Relaxed structures from a DFT study of one K atom on free-standing monolayer 1H-MoTe2 with one Te vacancy in the upper face

They can include metastable forms and reference structures, such as a clean host or a free molecule. Learned potentials proposed many of the starting structures, and made any amorphous part.

A slab (KMo21Te41, net moment 1 μB), relaxed in r2SCAN+rVV10:
63
Lattice="15.928 3.0653 0 -10.6187 12.2614 0 0 0 18" pbc="T T F"
Te -10.599 12.25 6.436
Te 1.783 3.082 6.547
Te 3.527 12.242 6.542
Te -1.774 3.034 6.584
Te 5.318 3.073 6.631
Te 8.858 3.076 6.633
Te 12.414 3.088 6.587
Te -3.544 6.117 6.625
Te -0.005 6.137 6.611
Te 3.545 6.131 6.624
Te 7.082 6.137 6.641
Te 10.618 6.133 6.637
Te -5.31 9.189 6.612
Te -1.778 9.196 6.615
Te 1.768 9.195 6.615
Te 5.304 9.192 6.627
Te 8.841 9.196 6.631
Te -7.085 12.272 6.577
Te -3.549 12.267 6.618
Te -0.013 12.263 6.611
Te 7.062 12.259 6.58
Mo 1.674 1.042 8.281
Mo 14.294 4.014 8.315
Mo 5.235 13.356 8.281
Mo 5.293 1.026 8.406
Mo 0.003 4.058 8.37
Mo 3.52 4.075 8.408
Mo 7.087 4.094 8.433
Mo 10.65 4.089 8.418
Mo -5.312 7.149 8.42
Mo -1.776 7.15 8.412
Mo 12.406 7.128 8.416
Mo 1.771 7.152 8.412
Mo 5.302 7.151 8.431
Mo 8.851 7.16 8.438
Mo -7.096 10.226 8.378
Mo -3.546 10.221 8.412
Mo -0.001 10.216 8.408
Mo 3.535 10.242 8.403
Mo 7.061 10.229 8.411
Mo -1.777 13.286 8.417
Mo 1.795 13.294 8.369
Te -7.196 12.279 10.136
Te 6.998 12.357 10.134
Te -1.7 2.968 10.163
Te 1.714 2.997 10.173
Te 5.296 3.061 10.208
Te 8.874 3.064 10.216
Te 12.511 3.057 10.159
Te -3.533 6.114 10.21
Te -0.004 6.102 10.184
Te 3.523 6.114 10.213
Te 7.078 6.136 10.23
Te 10.636 6.126 10.22
Te -5.335 9.21 10.195
Te -1.774 9.197 10.206
Te 1.773 9.206 10.202
Te 5.295 9.214 10.21
Te 8.834 9.222 10.219
Te -3.56 12.264 10.208
Te 0.021 12.276 10.183
Te 3.564 12.342 10.174
K -10.584 12.24 11.564

A slab (KMo21Te41, net moment 1 μB), relaxed in r2SCAN+rVV10:
63
Lattice="15.928 3.0653 0 -10.6187 12.2614 0 0 0 18" pbc="T T F"
Te 15.905 3.086 6.437
Te -1.784 3.117 6.544
Te 7.084 12.272 6.549
Te 1.774 3.063 6.59
Te 5.309 3.096 6.637
Te 8.849 3.104 6.634
Te 12.391 3.113 6.582
Te 3.542 6.148 6.637
Te -3.543 6.164 6.617
Te 0.005 6.173 6.611
Te 7.08 6.156 6.644
Te 10.614 6.169 6.627
Te -5.305 9.229 6.611
Te -1.769 9.234 6.618
Te 1.776 9.233 6.621
Te 5.309 9.217 6.631
Te 8.843 9.223 6.628
Te -7.107 12.312 6.587
Te -3.553 12.304 6.627
Te -0.008 12.296 6.612
Te 3.55 12.293 6.58
Mo 1.634 0.971 8.318
Mo 14.256 4.146 8.282
Mo 5.374 13.39 8.284
Mo 5.276 1.052 8.418
Mo -3.522 4.109 8.405
Mo -0.006 4.093 8.37
Mo 3.524 4.089 8.42
Mo 7.08 4.112 8.439
Mo 10.635 4.13 8.413
Mo -5.314 7.185 8.414
Mo -1.773 7.184 8.41
Mo 1.771 7.188 8.418
Mo 5.308 7.176 8.435
Mo 8.85 7.189 8.433
Mo -7.108 10.26 8.371
Mo -3.544 10.255 8.413
Mo 0.003 10.255 8.413
Mo 3.551 10.26 8.408
Mo 7.073 10.272 8.41
Mo -1.773 13.317 8.422
Mo 1.78 13.325 8.379
Te 12.509 3.118 10.135
Te 3.611 12.386 10.136
Te -1.715 3.035 10.175
Te 1.698 2.994 10.16
Te 5.294 3.084 10.224
Te 8.875 3.096 10.22
Te -0.001 6.136 10.186
Te 3.522 6.141 10.217
Te -3.536 6.154 10.203
Te 7.081 6.161 10.232
Te 10.638 6.165 10.213
Te -5.335 9.246 10.188
Te -1.77 9.23 10.206
Te 1.779 9.243 10.209
Te 5.309 9.241 10.212
Te 8.839 9.25 10.214
Te -7.202 12.281 10.165
Te -3.56 12.295 10.21
Te 0.022 12.308 10.198
Te 7.045 12.376 10.175
K 15.889 3.077 11.563

A slab (KMo21Te41, net moment 1 μB), relaxed in r2SCAN+rVV10:
63
Lattice="15.928 3.0653 0 -10.6187 12.2614 0 0 0 18" pbc="T T F"
K 5.345 13.173 5.797
Te 0.02 0.016 8.433
Te 1.786 3.092 8.517
Te 3.501 12.23 8.532
Te -7.07 12.275 8.54
Te -1.782 3.046 8.555
Te 5.317 3.075 8.603
Te 8.851 3.074 8.606
Te 12.401 3.093 8.554
Te -3.542 6.123 8.605
Te -0.007 6.133 8.591
Te 3.541 6.132 8.6
Te 7.083 6.135 8.617
Te 10.616 6.136 8.611
Te -5.297 9.191 8.591
Te -1.772 9.195 8.597
Te 1.76 9.186 8.593
Te 5.305 9.186 8.599
Te 8.851 9.19 8.608
Te 7.087 12.249 8.575
Te -3.544 12.263 8.593
Te -0.023 12.263 8.588
Mo 1.702 1.047 10.246
Mo 5.235 13.349 10.241
Mo 0.001 4.049 10.344
Mo 14.268 4.026 10.283
Mo 1.783 13.304 10.34
Mo 5.295 1.022 10.373
Mo -3.522 4.067 10.389
Mo 3.517 4.077 10.378
Mo 7.085 4.092 10.405
Mo 10.644 4.086 10.386
Mo 1.77 7.15 10.39
Mo -5.312 7.152 10.398
Mo -1.773 7.151 10.392
Mo 5.301 7.152 10.402
Mo 8.851 7.16 10.411
Mo -7.082 10.239 10.351
Mo -3.54 10.221 10.39
Mo 0.002 10.22 10.387
Mo 3.534 10.232 10.373
Mo 7.066 10.22 10.382
Mo -1.78 13.286 10.391
Te -1.703 2.955 12.141
Te 1.713 2.979 12.147
Te 12.515 3.066 12.135
Te -7.199 12.288 12.114
Te 3.572 12.354 12.139
Te 6.991 12.37 12.098
Te 5.29 3.056 12.179
Te 8.873 3.066 12.191
Te -3.532 6.113 12.189
Te -0.003 6.09 12.163
Te 3.523 6.11 12.189
Te 7.075 6.134 12.203
Te 10.64 6.122 12.194
Te -5.335 9.216 12.174
Te -1.769 9.198 12.187
Te 1.776 9.207 12.18
Te 5.296 9.218 12.183
Te 8.834 9.222 12.197
Te -3.564 12.267 12.185
Te 0.022 12.284 12.162

A slab (KMo21Te41, net moment 1 μB), relaxed in r2SCAN+rVV10:
63
Lattice="15.928 3.0653 0 -10.6187 12.2614 0 0 0 18" pbc="T T F"
K -0.017 2.158 5.784
Te 5.335 15.294 8.434
Te 3.521 12.228 8.518
Te -1.791 3.034 8.602
Te 1.801 3.091 8.554
Te 5.331 3.072 8.614
Te 8.862 3.072 8.621
Te 12.408 3.079 8.568
Te -3.548 6.124 8.61
Te -0.006 6.138 8.599
Te 3.55 6.142 8.609
Te 7.083 6.137 8.629
Te 10.608 6.132 8.622
Te -5.311 9.188 8.599
Te -1.78 9.193 8.606
Te 1.764 9.191 8.602
Te 5.307 9.192 8.612
Te 8.845 9.193 8.618
Te 7.066 12.248 8.561
Te -7.071 12.265 8.553
Te -3.544 12.262 8.606
Te -0.014 12.256 8.598
Mo 1.696 1.027 10.257
Mo 14.281 3.989 10.3
Mo 1.798 13.29 10.349
Mo 5.228 13.337 10.254
Mo 5.292 1.023 10.387
Mo 0.004 4.063 10.359
Mo 3.535 4.084 10.387
Mo 7.091 4.091 10.417
Mo 10.656 4.086 10.401
Mo -5.31 7.149 10.406
Mo -1.776 7.145 10.399
Mo 1.771 7.148 10.398
Mo 12.391 7.138 10.399
Mo 5.302 7.154 10.416
Mo 8.851 7.158 10.423
Mo -7.099 10.227 10.36
Mo -3.549 10.217 10.399
Mo -0.002 10.211 10.395
Mo 3.532 10.241 10.383
Mo 7.067 10.229 10.392
Mo -1.774 13.282 10.403
Te -1.706 2.947 12.14
Te 1.722 2.979 12.148
Te -7.204 12.278 12.125
Te 6.984 12.365 12.114
Te 5.297 3.056 12.192
Te 8.881 3.062 12.202
Te 12.523 3.05 12.152
Te -3.535 6.113 12.2
Te -0.003 6.096 12.175
Te 3.525 6.113 12.2
Te 7.077 6.135 12.216
Te 10.638 6.122 12.208
Te -5.345 9.212 12.181
Te -1.776 9.194 12.193
Te 1.776 9.206 12.188
Te 5.297 9.222 12.193
Te 8.833 9.224 12.207
Te -3.563 12.263 12.193
Te 0.029 12.275 12.169
Te 3.574 12.347 12.159

A slab (KMo21Te41, net moment 1 μB), relaxed in r2SCAN+rVV10:
63
Lattice="15.928 3.0653 0 -10.6187 12.2614 0 0 0 18" pbc="T T F"
Te -1.818 3.122 6.482
Te 12.368 3.09 6.512
Te 1.617 3.235 6.515
Te 3.495 6.263 6.475
Te -1.761 9.193 6.545
Te 1.747 9.253 6.539
Te -7.012 12.051 6.524
Te -3.456 12.18 6.472
Te 7.133 12.168 6.473
Te 3.579 12.297 6.514
Te 8.75 3.033 6.555
Te -3.548 6.098 6.558
Te 6.996 6.064 6.57
Te 10.578 6.072 6.633
Te -0.032 6.229 6.564
Te -5.247 9.101 6.579
Te 8.84 9.123 6.569
Te 5.279 9.217 6.637
Te 0.043 12.303 6.639
Te 5.082 2.945 6.672
Te 0.441 0.254 8.128
Mo 2.994 1.737 8.314
Mo 13.935 4.272 8.348
Mo 6.98 4.023 8.364
Mo 10.548 3.961 8.371
Mo -3.524 4.084 8.369
Mo -0.171 4.208 8.354
Mo 3.324 4.383 8.355
Mo -5.296 7.061 8.37
Mo 5.244 7.107 8.37
Mo 8.756 7.1 8.372
Mo -1.81 7.188 8.367
Mo 1.78 7.236 8.365
Mo -7.072 10.003 8.355
Mo -3.483 10.214 8.364
Mo -0.009 10.188 8.367
Mo 7.129 10.218 8.369
Mo 3.444 10.286 8.371
Mo -5.16 12.973 8.355
Mo 5.409 12.999 8.353
Mo -1.842 13.282 8.365
Mo 1.894 13.372 8.364
Te 5.072 2.941 10.027
Te 10.578 6.073 10.108
Te -5.253 9.112 10.148
Te 5.279 9.214 10.102
Te -7.069 12.073 10.145
Te 0.04 12.303 10.09
Te 8.742 3.03 10.178
Te -1.802 3.114 10.235
Te 12.378 3.088 10.213
Te 1.608 3.175 10.153
Te -3.546 6.101 10.18
Te 6.993 6.058 10.167
Te -0.028 6.218 10.159
Te 8.84 9.124 10.172
Te -1.763 9.193 10.187
Te 1.741 9.246 10.195
Te 7.135 12.184 10.249
Te 3.578 12.306 10.215
Te 3.487 6.25 10.252
Te -3.466 12.181 10.25
K -0.005 0.004 11.528
